Relaxed point defects in ScTe2Sb2 (R-3m)

Each is one defect in a periodic cell, named by the atoms that it adds and removes. Nearby atoms may have rearranged, and its site needn't be the most stable one. Unless it was free, the lattice is the bulk crystal's, which may come from another functional.

One interstitial H atom (HSb16Sc8Te16), relaxed in r2SCAN+rVV10 with the lattice free:
41
Lattice="8.2462 0.0028 -0.0146 4.1207 -7.179 0.1452 -16.4594 -9.1395 -20.5661" pbc="T T T"
Te -10.278 -10.316 -18.896
Te -6.154 -10.319 -18.911
Te -8.216 -13.907 -18.831
Te -4.095 -13.902 -18.837
Sb -10.284 -8.045 -16.27
Sb -6.157 -8.046 -16.318
Sb -8.215 -11.652 -16.178
Sb -4.111 -11.654 -16.186
Sb -8.202 -9.193 -14.688
Sb -4.108 -9.191 -14.691
Sb -2.034 -12.818 -14.598
Sb -6.16 -12.804 -14.545
H -3.619 -10.882 -11.934
Te -1.932 -10.468 -11.928
Te -8.245 -6.974 -11.88
Te -4.124 -7.002 -11.896
Te -6.208 -10.613 -11.81
Sc 2.062 -8.165 -10.213
Sc -2.062 -8.092 -10.164
Sc -4.099 -4.641 -10.212
Sc -0.062 -4.632 -10.185
Te 2.055 -5.74 -8.584
Te 0.002 -9.345 -8.527
Te 4.14 -9.342 -8.54
Te -2.074 -5.743 -8.496
Sb -2.073 -3.506 -5.886
Sb 2.052 -3.514 -5.922
Sb -0.009 -7.12 -5.816
Sb 4.105 -7.113 -5.818
Sb -0.002 -4.669 -4.298
Sb 4.112 -4.666 -4.3
Sb 2.052 -8.254 -4.188
Sb 6.175 -8.262 -4.216
Te 2.051 -6.024 -1.571
Te 6.173 -6.019 -1.58
Te -0.009 -2.433 -1.642
Te 4.112 -2.432 -1.649
Sc 2.054 -3.599 0.048
Sc 6.178 -3.596 0.043
Sc -0.006 -0.012 -0.02
Sc 4.118 -0.011 -0.029
